Relaxed point defects in Hg5Ga2Se8 (I-4m2)

Each is one defect in a periodic cell, named by the atoms that it adds and removes. Nearby atoms may have rearranged, and its site needn't be the most stable one. Unless it was free, the lattice is the bulk crystal's, which may come from another functional.

One Se vacancy (Ga8Hg20Se31, charge +2), relaxed in r2SCAN:
59
Lattice="-8.4528 8.4528 0 8.4528 8.4528 0 0 8.4528 -11.6163" pbc="T T T"
Ga -0.023 12.621 -11.556
Ga -0.023 21.179 -11.557
Se -6.376 16.908 -10.549
Se -2.069 16.907 -10.493
Se 2.071 16.908 -10.525
Se 6.374 16.907 -10.533
Se -2.045 12.592 -10.176
Se -2.044 21.216 -10.176
Se 1.957 12.664 -10.107
Se 1.957 21.145 -10.107
Hg -2.2 14.898 -8.816
Hg -2.2 18.916 -8.812
Hg -2.33 10.304 -8.689
Hg 2.397 10.289 -8.741
Hg -6.056 15.073 -8.745
Hg 2.337 15.052 -8.712
Hg 6.123 15.058 -8.692
Hg 2.339 18.763 -8.707
Se 0.078 6.249 -7.265
Se 0.078 10.664 -7.265
Se 0.034 14.645 -7.258
Se 0.033 19.173 -7.257
Se 4.292 10.598 -6.961
Se -4.162 14.748 -6.968
Se -4.228 10.582 -6.917
Se 4.224 14.764 -6.923
Ga -3.611 16.899 -6.216
Hg -0.544 8.458 -6.027
Ga 0.027 4.252 -5.794
Ga 0.03 12.663 -5.793
Hg 0.026 16.91 -5.815
Ga 4.188 16.897 -5.785
Se -2.134 12.643 -4.725
Se -6.254 12.703 -4.691
Se 2.203 12.659 -4.693
Se 6.317 12.718 -4.723
Se -2.199 16.903 -4.323
Se 2.218 16.903 -4.339
Se -2.36 8.45 -4.216
Hg -6.519 10.738 -2.893
Hg 6.552 10.885 -2.896
Hg -1.899 14.474 -2.893
Hg 1.93 14.62 -2.888
Hg -1.934 6.049 -2.832
Hg -1.936 10.856 -2.838
Hg 1.799 5.739 -2.673
Hg 1.8 11.166 -2.676
Se 4.187 6.509 -1.559
Se 4.188 10.4 -1.555
Se -4.228 6.442 -1.423
Se -4.227 10.47 -1.423
Se -0.014 2.067 -1.146
Se -0.015 14.832 -1.139
Se -0.048 6.348 -1.037
Se -0.048 10.55 -1.043
Hg 4.137 4.311 -0.001
Ga -4.204 8.457 0
Ga 4.216 8.453 -0.021
Hg 4.136 12.603 -0.001

One Se vacancy (Ga8Hg20Se31, charge -2), loosely relaxed in r2SCAN:
59
Lattice="-8.4528 8.4528 0 8.4528 8.4528 0 0 8.4528 -11.6163" pbc="T T T"
Ga 0.041 12.636 -11.572
Hg 4.145 12.748 -11.572
Ga -3.948 17.226 -11.606
Ga 0.019 21.142 -11.6
Ga 4.243 16.919 -11.525
Hg -4.289 12.759 -11.397
Se 2.085 16.855 -10.458
Se -1.744 16.958 -10.533
Se 6.366 16.927 -10.381
Se -1.989 21.105 -10.184
Se 1.978 12.455 -10.089
Se -1.948 12.715 -10.129
Se 1.891 21.26 -10.031
Hg -5.543 17.851 -9.75
Hg -6.934 15.643 -8.92
Hg -2.582 15.198 -8.803
Hg 2.321 18.866 -8.784
Hg 2.217 14.849 -8.732
Hg 6.144 14.936 -8.688
Hg -2.242 18.771 -8.618
Hg -2.11 10.436 -8.548
Se 4.003 10.415 -7.254
Se 0.236 10.73 -7.308
Se -0.091 14.653 -7.326
Se 0.022 19.119 -7.181
Se -4.399 14.773 -7.083
Se -0.189 6.114 -7.026
Se -4.234 10.569 -6.965
Se 4.167 14.753 -6.948
Ga -4.265 16.859 -5.974
Ga 0.034 12.687 -5.86
Hg -0.057 8.549 -5.836
Hg 0.005 16.808 -5.796
Ga 4.216 16.889 -5.84
Ga 8.323 12.587 -5.645
Se 2.178 12.718 -4.68
Se -2.1 12.766 -4.736
Se -6.371 12.652 -4.648
Se 6.206 12.542 -4.485
Se 2.25 8.439 -4.399
Se -2.287 16.931 -4.404
Se -2.275 8.451 -4.33
Se 2.251 16.898 -4.347
Hg 2.026 10.733 -2.958
Hg -1.755 10.873 -3.006
Hg 1.94 6.174 -2.907
Hg -6.502 10.762 -2.852
Hg 1.977 14.585 -2.862
Hg -1.851 14.672 -2.923
Hg -2.074 6.117 -2.808
Hg 6.565 10.642 -2.709
Se -4.056 10.609 -1.605
Se 4.263 6.524 -1.431
Se -4.244 6.61 -1.267
Se 4.224 10.496 -1.309
Se 0.074 10.574 -1.172
Se 0.002 6.282 -1.146
Se 0.037 14.85 -1.098
Se 0.1 1.986 -1.029

One Se vacancy (Ga8Hg20Se31, charge -1, atomic moments summing to 0.6 μB), loosely relaxed in r2SCAN:
59
Lattice="-8.4528 8.4528 0 8.4528 8.4528 0 0 8.4528 -11.6163" pbc="T T T"
Ga 0.05 12.675 -11.587
Ga 4.227 16.947 -11.579
Ga -4.103 17.025 -11.571
Hg -4.215 12.745 -11.549
Hg 4.108 12.737 -11.49
Se 2.067 16.884 -10.494
Se -1.871 16.975 -10.532
Se 6.354 16.982 -10.45
Se -1.962 12.705 -10.153
Se -1.998 21.159 -10.164
Se 1.948 21.168 -10.151
Se 1.93 12.452 -10.055
Hg -5.549 17.487 -9.447
Hg 2.252 14.85 -8.81
Hg -2.264 15.087 -8.766
Hg 6.083 15.035 -8.736
Hg -2.303 18.834 -8.655
Hg 2.317 18.776 -8.716
Hg -2.138 10.417 -8.552
Hg -6.325 14.918 -8.551
Se 0.218 10.756 -7.354
Se 3.967 10.424 -7.225
Se 0.004 14.708 -7.244
Se 0.004 19.184 -7.239
Se -0.134 6.26 -7.144
Se -4.234 10.601 -6.951
Se -4.145 14.748 -6.955
Se 4.173 14.777 -6.97
Ga -4.228 16.914 -5.876
Hg -0.041 8.652 -5.793
Ga 0.005 12.667 -5.848
Hg -0.013 16.936 -5.753
Ga 4.213 16.908 -5.841
Ga -0.059 4.245 -5.744
Se -6.331 12.708 -4.695
Se -2.135 12.734 -4.715
Se 2.152 12.707 -4.695
Se 6.241 12.674 -4.646
Se 2.254 8.455 -4.379
Se -2.281 16.962 -4.357
Se -2.274 8.479 -4.346
Se 2.253 16.924 -4.344
Hg -1.972 6.144 -2.853
Hg 1.918 6.165 -2.901
Hg -6.527 10.8 -2.901
Hg 1.926 10.779 -2.93
Hg -1.947 10.851 -2.913
Hg -1.941 14.628 -2.902
Hg 1.88 14.587 -2.902
Hg 6.526 10.805 -2.838
Se -4.209 10.53 -1.456
Se 4.225 6.493 -1.415
Se -4.264 6.557 -1.385
Se 4.205 10.488 -1.412
Se -0.006 10.594 -1.157
Se 0.026 2.077 -1.115
Se 0.001 6.353 -1.127
Se -0.008 14.885 -1.114
Ga -0.031 12.727 -0.017

One Hg vacancy (Ga8Hg19Se32, charge -2), relaxed in r2SCAN:
59
Lattice="-8.4528 8.4528 0 8.4528 8.4528 0 0 8.4528 -11.6163" pbc="T T T"
Hg -4.242 12.679 -11.554
Hg 4.208 12.689 -11.554
Ga -4.231 16.916 -11.587
Ga 4.263 16.906 -11.59
Se -2.053 16.907 -10.528
Se 2.084 16.908 -10.529
Se -6.343 16.909 -10.428
Se 6.374 16.907 -10.43
Se -1.953 12.664 -10.174
Se 1.944 12.669 -10.157
Se -1.956 21.143 -10.173
Se 1.948 21.141 -10.155
Hg -2.34 15.008 -8.74
Hg 2.31 15.028 -8.717
Hg -2.339 18.805 -8.735
Hg 2.312 18.788 -8.713
Hg 2.11 10.347 -8.56
Hg -2.133 10.364 -8.578
Hg -6.346 15.017 -8.564
Hg 6.319 14.993 -8.583
Se -0.005 14.688 -7.273
Se -0.004 19.13 -7.272
Se -0.014 6.359 -6.996
Se -0.012 10.548 -6.993
Se -4.239 10.575 -6.962
Se 4.232 10.576 -6.963
Se -4.222 14.778 -6.967
Se 4.213 14.774 -6.968
Ga -4.187 8.446 -5.789
Ga 4.216 8.45 -5.784
Ga -8.438 12.692 -5.836
Ga 0.012 12.672 -5.84
Hg -0.01 16.91 -5.746
Se -2.05 8.449 -4.65
Se -6.298 12.67 -4.687
Se -2.126 12.692 -4.683
Se 2.152 12.689 -4.689
Se 6.328 12.672 -4.682
Se 2.087 8.449 -4.64
Se -2.256 16.905 -4.319
Se 2.265 16.903 -4.337
Hg 1.908 6.327 -3.061
Hg -1.95 10.576 -3.057
Hg 1.91 10.575 -3.069
Hg -1.95 6.332 -3.045
Hg -6.534 10.803 -2.895
Hg 6.511 10.826 -2.87
Hg -1.938 14.536 -2.868
Hg 1.917 14.554 -2.893
Se -4.211 6.478 -1.44
Se 4.203 6.473 -1.448
Se -4.21 10.44 -1.445
Se 4.202 10.436 -1.446
Se -0.006 6.345 -1.225
Se -0.007 10.557 -1.231
Se -0.001 2.071 -1.132
Se 0 14.824 -1.126
Ga 0.005 4.241 -0.064
Ga 0.006 12.654 -0.056

One Ga vacancy (Ga7Hg20Se32, charge -3), relaxed in r2SCAN:
59
Lattice="-8.4528 8.4528 0 8.4528 8.4528 0 0 8.4528 -11.6163" pbc="T T T"
Hg -4.233 12.688 -11.412
Hg 4.247 12.684 -11.425
Se 6.37 16.843 -10.469
Se -6.315 16.861 -10.458
Se -2.079 16.973 -10.471
Se 2.135 16.956 -10.458
Se -1.83 21.134 -10.385
Se 1.857 21.134 -10.361
Se 1.932 12.679 -10.15
Se -1.912 12.679 -10.146
Hg -6.126 14.728 -8.805
Hg 6.099 14.71 -8.823
Hg -2.356 19.108 -8.821
Hg 2.33 19.09 -8.801
Hg -2.296 10.311 -8.735
Hg 2.267 10.319 -8.706
Hg 2.269 15.044 -8.71
Hg -2.296 15.053 -8.739
Se -0.002 6.205 -7.258
Se -0.002 19.161 -7.258
Se -0.004 10.685 -7.199
Se -0.002 14.679 -7.203
Se -4.211 10.583 -6.977
Se 4.212 10.618 -6.98
Se 4.212 14.734 -6.982
Se -4.211 14.769 -6.98
Ga -4.224 16.918 -5.891
Ga 4.23 16.886 -5.888
Ga -8.433 12.683 -5.799
Ga 0.016 12.685 -5.766
Hg -0.016 8.384 -5.688
Hg -0.012 16.983 -5.692
Se -6.304 12.68 -4.659
Se 6.344 12.682 -4.654
Se -2.143 12.684 -4.621
Se 2.165 12.679 -4.61
Se -2.31 8.486 -4.382
Se 2.299 8.491 -4.395
Se -2.308 16.874 -4.385
Se 2.298 16.862 -4.393
Hg -1.987 6.199 -2.891
Hg 1.951 6.205 -2.911
Hg -6.496 10.698 -2.914
Hg 6.467 10.713 -2.895
Hg -1.742 10.893 -2.766
Hg 1.714 10.862 -2.787
Hg -1.754 14.481 -2.764
Hg 1.706 14.488 -2.784
Se 4.236 6.448 -1.442
Se -4.251 6.452 -1.427
Se -4.212 10.467 -1.445
Se 4.205 10.464 -1.427
Se -0.003 2.084 -1.161
Se -0.004 6.365 -1.158
Se -0.015 9.962 -1.221
Se -0.017 15.388 -1.209
Ga 0.009 4.224 -0.08
Ga -4.201 8.465 -0.023
Ga 4.249 8.453 -0.023

One Ga vacancy (Ga7Hg20Se32, charge -2, atomic moments summing to 0.7 μB), relaxed in r2SCAN:
59
Lattice="-8.4528 8.4528 0 8.4528 8.4528 0 0 8.4528 -11.6163" pbc="T T T"
Hg -4.244 12.687 -11.403
Hg 4.25 12.684 -11.421
Se 6.375 16.857 -10.458
Se -2.075 16.96 -10.461
Se -6.315 16.871 -10.449
Se 2.135 16.948 -10.449
Se -1.823 21.134 -10.402
Se 1.835 21.134 -10.384
Se -1.921 12.679 -10.144
Se 1.933 12.679 -10.149
Hg -6.131 14.728 -8.812
Hg 6.104 14.717 -8.832
Hg -2.351 19.101 -8.83
Hg 2.323 19.09 -8.808
Hg -2.3 10.314 -8.712
Hg 2.277 10.32 -8.688
Hg 2.277 15.044 -8.693
Hg -2.298 15.052 -8.718
Se -0.002 6.196 -7.266
Se -0.003 19.168 -7.266
Se 0 10.697 -7.195
Se 0.001 14.67 -7.199
Se -4.227 10.587 -6.97
Se 4.224 10.627 -6.972
Se 4.223 14.723 -6.976
Se -4.224 14.766 -6.974
Ga -4.226 16.921 -5.899
Ga 4.225 16.882 -5.903
Ga -8.43 12.683 -5.798
Hg -0.018 8.39 -5.73
Ga 0.02 12.686 -5.741
Hg -0.014 16.977 -5.731
Se -6.29 12.68 -4.67
Se 6.34 12.682 -4.661
Se -2.126 12.683 -4.586
Se 2.158 12.68 -4.572
Se -2.305 8.463 -4.394
Se 2.286 8.475 -4.403
Se -2.301 16.895 -4.394
Se 2.287 16.877 -4.402
Hg -1.999 6.176 -2.887
Hg 1.969 6.186 -2.916
Hg -6.479 10.718 -2.919
Hg 6.455 10.735 -2.891
Hg -1.783 10.805 -2.799
Hg 1.747 10.784 -2.812
Hg -1.792 14.563 -2.795
Hg 1.742 14.57 -2.808
Se -4.249 6.453 -1.418
Se 4.236 6.454 -1.432
Se -4.214 10.462 -1.436
Se 4.206 10.463 -1.42
Se 0.002 2.077 -1.182
Se 0 6.371 -1.178
Se -0.018 9.975 -1.203
Se -0.019 15.373 -1.19
Ga 0.006 4.223 -0.047
Ga -4.199 8.463 -0.009
Ga 4.253 8.457 -0.007

One interstitial Se atom (Ga8Hg20Se33, charge -2), relaxed in r2SCAN:
61
Lattice="-8.4528 8.4528 0 8.4528 8.4528 0 0 8.4528 -11.6163" pbc="T T T"
Hg -4.242 12.708 -11.547
Hg 4.209 12.667 -11.545
Se -5.868 16.901 -10.751
Se 5.905 16.904 -10.562
Se -1.764 16.906 -10.538
Se 1.798 16.905 -10.503
Se -1.959 12.693 -10.171
Se -1.962 21.118 -10.169
Se 1.957 12.691 -10.143
Se 1.958 21.116 -10.145
Se 0.097 8.464 -8.809
Hg -2.338 15.067 -8.752
Hg -2.339 18.749 -8.752
Hg 2.157 10.288 -8.745
Hg -2.107 10.362 -8.656
Hg 6.345 15.002 -8.655
Hg -6.308 15.068 -8.743
Hg 2.325 15.077 -8.697
Hg 2.33 18.734 -8.698
Se -0.014 14.857 -7.267
Se -0.012 18.963 -7.273
Se -0.014 5.788 -6.981
Se -4.199 10.571 -6.982
Se 4.179 10.557 -7.03
Se -0.011 11.136 -6.988
Se -4.276 14.79 -7.036
Se 4.251 14.778 -6.984
Hg 0.007 8.472 -6.1
Ga -4.235 16.898 -5.858
Ga -4.201 8.448 -5.834
Ga -0.015 13.038 -5.662
Ga -0.011 20.782 -5.668
Hg -0.022 16.914 -5.622
Se -6.283 12.436 -4.619
Se 6.272 12.409 -4.606
Se 2.166 12.925 -4.613
Se -2.185 12.951 -4.6
Se -2.155 8.451 -4.465
Se 2.184 8.452 -4.472
Se -2.318 16.904 -4.3
Se 2.298 16.905 -4.307
Hg -1.868 6.044 -3.108
Hg 1.876 6.069 -3.106
Hg 1.884 10.835 -3.104
Hg -1.873 10.859 -3.109
Hg -6.484 10.673 -2.692
Hg 6.468 10.686 -2.656
Hg 1.965 14.688 -2.684
Hg -1.983 14.673 -2.648
Se -4.021 6.421 -1.535
Se 4.041 6.429 -1.481
Se -4.024 10.493 -1.53
Se 4.044 10.48 -1.475
Se 0.003 6.308 -1.258
Se 0.003 10.588 -1.263
Se 0.003 2.004 -0.993
Se 0.002 14.891 -0.984
Ga -3.814 8.456 -0.165
Ga 3.884 8.452 -0.082
Ga 0.011 4.227 -0.028
Ga 0.008 12.663 -0.026

One interstitial Se atom (Ga8Hg20Se33, charge -1, atomic moments summing to 0.7 μB), relaxed in r2SCAN:
61
Lattice="-8.4528 8.4528 0 8.4528 8.4528 0 0 8.4528 -11.6163" pbc="T T T"
Hg -4.23 12.694 -11.554
Hg 4.223 12.678 -11.553
Se -5.961 16.899 -10.782
Se 5.983 16.905 -10.564
Se -1.768 16.905 -10.504
Se 1.814 16.905 -10.465
Se -1.954 12.686 -10.171
Se 1.966 12.692 -10.152
Se -1.955 21.122 -10.17
Se 1.967 21.113 -10.152
Se 0.159 8.467 -8.992
Hg 2.183 10.331 -8.755
Hg -6.278 15.028 -8.756
Hg -2.158 10.365 -8.67
Hg -2.318 15.039 -8.738
Hg 6.29 14.996 -8.672
Hg 2.304 15.06 -8.664
Hg -2.317 18.774 -8.736
Hg 2.309 18.75 -8.663
Se -0.016 14.809 -7.235
Se -0.013 19.011 -7.238
Se -0.004 5.856 -7.052
Se -0.004 11.069 -7.05
Se -4.195 10.58 -6.967
Se 4.178 10.564 -7.035
Se -4.276 14.784 -7.04
Se 4.254 14.769 -6.968
Hg 0 8.467 -6.105
Ga -4.243 16.899 -5.866
Ga -4.196 8.448 -5.823
Ga -0.028 12.962 -5.652
Ga -0.018 20.864 -5.661
Hg -0.017 16.912 -5.632
Se -6.28 12.493 -4.633
Se 6.265 12.477 -4.608
Se -2.197 12.885 -4.599
Se 2.166 12.87 -4.629
Se -2.157 8.451 -4.457
Se 2.183 8.451 -4.477
Se -2.32 16.903 -4.32
Se 2.3 16.904 -4.312
Hg 1.883 6.096 -3.066
Hg 1.888 10.809 -3.069
Hg -1.882 6.074 -3.044
Hg -1.889 10.829 -3.044
Hg -6.5 10.695 -2.74
Hg 6.472 10.698 -2.708
Hg -1.98 14.662 -2.696
Hg 1.95 14.665 -2.732
Se -4.062 6.44 -1.497
Se 4.073 6.455 -1.454
Se -4.066 10.471 -1.492
Se 4.076 10.459 -1.455
Se 0.012 6.321 -1.226
Se 0.011 10.572 -1.232
Se 0 2.013 -1.028
Se 0.001 14.88 -1.017
Ga -3.821 8.455 -0.103
Ga 0.013 4.219 -0.034
Ga 3.896 8.459 -0.032
Ga 0.013 12.667 -0.032

One interstitial Hg atom (Ga8Hg21Se32, charge +2), relaxed in r2SCAN:
61
Lattice="-8.4528 8.4528 0 8.4528 8.4528 0 0 8.4528 -11.6163" pbc="T T T"
Hg -0.02 8.438 -11.556
Ga 0.011 12.704 -11.574
Ga 4.188 16.909 -11.607
Ga 0.013 21.093 -11.568
Hg -4.254 12.669 -11.503
Hg 4.206 12.673 -11.501
Se -2.008 16.91 -10.491
Se 2.045 16.907 -10.494
Se -6.153 16.912 -10.219
Se 6.165 16.927 -10.175
Se -1.969 12.711 -10.146
Se 1.962 12.701 -10.114
Se -1.967 21.106 -10.14
Se 1.963 21.113 -10.108
Hg -2.32 15.071 -8.675
Hg 2.3 18.728 -8.65
Hg -2.314 18.754 -8.669
Hg 2.304 15.093 -8.648
Hg -2.273 10.631 -8.504
Hg 2.278 10.558 -8.522
Hg -6.177 14.823 -8.526
Hg 6.172 14.779 -8.541
Se 0.005 14.657 -7.244
Se 0.004 19.149 -7.238
Se 0.003 6.236 -7.141
Se 0.013 10.668 -7.122
Se -4.289 10.605 -6.871
Se 4.285 10.603 -6.874
Se -4.166 14.741 -6.88
Se 4.172 14.74 -6.879
Ga -4.186 8.445 -5.803
Ga 4.208 8.445 -5.802
Ga -8.417 12.648 -5.751
Hg -0.021 16.901 -5.799
Ga 0.041 12.717 -5.744
Hg -0.008 8.441 -5.58
Se -2.133 12.63 -4.7
Se 2.21 12.642 -4.691
Se -6.251 12.724 -4.69
Se 6.318 12.733 -4.702
Se -2.248 16.905 -4.357
Se 2.248 16.903 -4.384
Se -2.283 8.45 -4.264
Se 2.288 8.451 -4.276
Hg -6.315 10.744 -2.997
Hg 6.286 10.777 -2.992
Hg -2.175 14.585 -2.987
Hg 2.146 14.616 -2.985
Hg -1.873 6.092 -2.857
Hg 1.857 6.105 -2.878
Hg -1.871 10.815 -2.863
Hg 1.854 10.804 -2.891
Se 0 2.26 -1.368
Se -4.186 6.448 -1.383
Se 4.192 6.45 -1.378
Se -4.189 10.457 -1.396
Se 4.191 10.452 -1.39
Se -0.001 14.627 -1.369
Se 0.004 6.388 -1.077
Se 0.005 10.511 -1.083
Ga -4.145 8.457 -0.002

One interstitial Ga atom (Ga9Hg20Se32, charge +3), relaxed in r2SCAN:
61
Lattice="-8.4528 8.4528 0 8.4528 8.4528 0 0 8.4528 -11.6163" pbc="T T T"
Ga 0.01 12.609 -11.592
Ga 0.015 21.198 -11.594
Hg -4.237 12.687 -11.535
Hg 4.21 12.69 -11.537
Se -2.117 16.905 -10.554
Se 2.163 16.909 -10.556
Se -6.362 16.904 -10.325
Se 6.4 16.896 -10.306
Se -1.964 12.692 -10.18
Se 1.964 12.681 -10.159
Se -1.964 21.114 -10.187
Se 1.968 21.126 -10.16
Hg -2.333 15.075 -8.716
Hg 2.311 15.092 -8.702
Hg -2.333 18.738 -8.715
Hg 2.313 18.722 -8.694
Hg -2.23 10.602 -8.572
Hg 2.217 10.572 -8.555
Hg 6.226 14.731 -8.556
Hg -6.239 14.781 -8.558
Se 0.001 14.654 -7.327
Se 0.001 19.168 -7.326
Se 0.002 6.255 -7.111
Se -0.002 10.663 -7.116
Se -4.207 14.747 -6.951
Se -4.245 10.599 -6.946
Se 4.246 10.598 -6.947
Se 4.199 14.751 -6.947
Ga -4.161 8.449 -5.862
Ga -4.272 16.898 -5.867
Hg -0.007 16.912 -5.92
Ga -8.422 12.628 -5.782
Ga 0.034 12.743 -5.785
Hg 0 8.465 -5.538
Se -6.26 12.685 -4.715
Se -2.132 12.657 -4.726
Se 2.195 12.672 -4.718
Se 6.318 12.704 -4.724
Se -2.238 16.903 -4.472
Se 2.244 16.904 -4.482
Se -2.296 8.45 -4.273
Se 2.307 8.452 -4.281
Hg 6.241 10.723 -3.064
Hg -2.206 14.632 -3.058
Hg -6.296 10.697 -3.044
Hg 2.153 14.658 -3.045
Hg -1.876 6.084 -2.897
Hg 1.853 6.09 -2.926
Hg -1.877 10.822 -2.902
Hg 1.856 10.816 -2.928
Se -0.009 2.066 -1.356
Se -4.21 6.447 -1.432
Se 4.207 6.453 -1.422
Se -4.209 10.468 -1.429
Se 4.208 10.464 -1.419
Se -0.007 14.834 -1.356
Se 0.004 6.285 -1.108
Se 0.003 10.619 -1.112
Ga -4.249 8.457 -0.074
Ga 4.303 8.459 -0.06
Ga 0.01 16.904 -0.023

One interstitial Ga atom (Ga9Hg20Se32, charge +1), loosely relaxed in r2SCAN:
61
Lattice="-8.4528 8.4528 0 8.4528 8.4528 0 0 8.4528 -11.6163" pbc="T T T"
Hg 4.217 12.689 -11.592
Ga 4.241 16.901 -11.613
Ga -4.212 16.97 -11.558
Hg -4.242 12.733 -11.492
Se 6.402 16.935 -10.552
Se 2.07 16.964 -10.562
Se -6.378 16.946 -10.489
Se -2.054 16.933 -10.481
Se 1.981 12.616 -10.154
Se -1.949 12.714 -10.162
Se -1.98 21.095 -10.17
Se 1.941 21.154 -10.146
Hg 2.049 14.958 -8.882
Hg -2.342 10.358 -8.782
Hg 6.342 14.957 -8.821
Hg -6.148 15.044 -8.719
Hg -2.316 15.041 -8.697
Hg -2.34 18.788 -8.668
Hg 2.315 18.787 -8.732
Hg 2.306 10.296 -8.615
Se -0.047 10.666 -7.29
Se 0.021 19.123 -7.289
Se 0.034 6.238 -7.218
Se -0.037 14.696 -7.211
Se 4.187 15.056 -7.22
Se -4.224 10.766 -7.01
Se 4.228 10.643 -6.893
Se -4.242 14.794 -6.95
Ga -4.231 8.652 -5.888
Ga -8.306 12.649 -5.86
Ga -0.128 12.647 -5.859
Ga 4.222 8.473 -5.821
Hg -0.072 8.493 -5.719
Hg 0.015 16.961 -5.712
Ga 4.239 14.11 -4.753
Se -6.184 12.663 -4.712
Se -2.25 12.666 -4.709
Se 1.936 12.595 -4.602
Se 6.549 12.601 -4.577
Se 2.235 8.416 -4.372
Se -2.261 16.855 -4.353
Se 2.288 16.917 -4.369
Se -2.317 8.442 -4.349
Hg 1.935 6.071 -2.921
Hg -6.533 10.804 -2.906
Hg -1.914 10.802 -2.911
Hg -1.938 14.503 -2.89
Hg 1.928 10.588 -2.813
Hg 6.506 10.59 -2.802
Hg 1.901 14.583 -2.797
Hg -1.88 6.091 -2.737
Se 4.227 6.469 -1.451
Se -4.218 6.508 -1.382
Se -4.218 10.455 -1.449
Se 4.225 10.482 -1.397
Se 0.046 2.08 -1.12
Se 0.085 6.384 -1.096
Se -0.052 10.525 -1.117
Se -0.052 14.835 -1.117
Ga 0.017 4.219 -0.012
Ga -0.003 12.674 -0.018

Se in place of one Hg atom (Ga8Hg19Se33, charge +2), loosely relaxed in r2SCAN:
60
Lattice="-8.4528 8.4528 0 8.4528 8.4528 0 0 8.4528 -11.6163" pbc="T T T"
Hg 4.252 12.705 -11.6
Ga 4.219 16.867 -11.602
Hg -4.202 12.721 -11.533
Se -2.033 16.946 -10.59
Se -6.356 16.9 -10.528
Se 6.365 16.889 -10.499
Se 2.041 16.869 -10.359
Se 1.931 12.583 -10.216
Se -1.976 21.103 -10.161
Se 1.975 21.1 -10.159
Se -1.959 12.689 -10.112
Hg -2.488 15.06 -8.884
Hg -2.39 18.758 -8.757
Hg -2.378 10.298 -8.713
Se 2.236 14.803 -8.668
Hg -6.153 14.973 -8.725
Hg 6.197 14.953 -8.731
Hg 2.344 10.163 -8.617
Hg 2.26 18.868 -8.607
Se -0.006 6.258 -7.254
Se 0.022 10.704 -7.312
Se 0.2 14.755 -7.341
Se -0.066 19.197 -7.288
Se -4.185 14.752 -6.966
Se 4.251 10.603 -6.921
Se -4.22 10.674 -6.919
Se 4.188 14.847 -6.945
Ga -0.02 4.264 -5.803
Hg 0.033 8.511 -5.763
Ga -4.244 8.562 -5.768
Ga 0.184 12.592 -5.787
Ga -4.19 16.896 -5.825
Hg 0.069 17.136 -5.653
Se -1.989 12.725 -4.761
Se -6.31 12.685 -4.729
Se 2.303 12.658 -4.682
Se 6.274 12.693 -4.709
Se -2.243 8.446 -4.376
Se 2.288 8.436 -4.362
Se -2.216 16.855 -4.361
Se 2.277 16.888 -4.281
Hg -1.966 6.089 -2.883
Hg 1.847 6.101 -2.934
Hg 1.943 10.743 -2.905
Hg -6.577 10.825 -2.902
Hg -1.91 10.763 -2.947
Hg 6.462 10.756 -2.917
Hg -1.92 14.531 -2.852
Hg 1.881 14.477 -2.862
Se -4.242 6.47 -1.453
Se 4.187 6.466 -1.471
Se -4.23 10.489 -1.493
Se 4.203 10.437 -1.374
Se -0.026 6.438 -1.154
Se 0.019 10.505 -1.151
Se -0.037 2.146 -1.137
Se 0.001 14.808 -1.105
Ga -0.082 4.298 -0.068
Ga -4.212 8.492 -0.049
Ga 0.004 12.648 -0.02

Se in place of one Ga atom (Ga7Hg20Se33, charge +1), loosely relaxed in r2SCAN:
60
Lattice="-8.4528 8.4528 0 8.4528 8.4528 0 0 8.4528 -11.6163" pbc="T T T"
Hg -4.207 12.676 -11.601
Se -6.363 16.909 -10.511
Se -2.054 16.902 -10.51
Se 2.097 16.908 -10.512
Se 6.405 16.921 -10.509
Se -1.959 12.68 -10.166
Se -1.92 21.133 -10.225
Se 1.989 12.679 -10.145
Se 2.05 21.133 -10.055
Hg 2.286 10.345 -8.697
Hg -2.283 10.378 -8.707
Hg -2.284 14.99 -8.714
Hg 2.284 15.019 -8.702
Hg -6.095 15.122 -8.648
Hg 6.117 15.144 -8.648
Hg -2.332 18.674 -8.64
Hg 2.36 18.695 -8.645
Se 0.009 6.206 -7.306
Se 0.011 19.155 -7.301
Se 0.014 10.69 -7.233
Se 0.014 14.673 -7.235
Se -4.19 10.56 -6.915
Se 4.208 10.641 -6.939
Se 4.209 14.714 -6.945
Se -4.19 14.797 -6.92
Hg -0.018 8.424 -5.784
Ga 4.24 8.493 -5.812
Ga -8.433 12.683 -5.825
Ga 0.031 12.684 -5.776
Hg -0.022 16.938 -5.778
Ga 4.235 16.86 -5.815
Se -6.275 12.68 -4.726
Se -2.139 12.678 -4.696
Se 6.323 12.68 -4.715
Se 2.133 12.681 -4.597
Se -2.251 8.405 -4.35
Se 2.25 8.433 -4.374
Se 2.25 16.92 -4.374
Se -2.252 16.945 -4.343
Hg -1.943 10.75 -2.961
Hg -1.92 6.081 -2.881
Hg 1.884 6.098 -2.922
Hg 1.846 10.695 -2.903
Hg -6.568 10.807 -2.926
Hg 6.529 10.826 -2.884
Hg -1.958 14.595 -2.944
Hg 1.857 14.663 -2.89
Se -4.243 6.462 -1.454
Se 4.22 6.475 -1.463
Se -4.229 10.429 -1.475
Se 4.207 10.446 -1.462
Se -0.078 10.254 -1.184
Se -0.078 15.09 -1.179
Se 0.002 2.077 -1.141
Se 0.002 6.372 -1.136
Hg 4.149 4.218 -0.064
Se 0.017 12.674 -0.056
Ga 0.026 4.223 -0.018
Ga -4.21 8.446 -0.002
Ga 4.251 8.469 -0.004
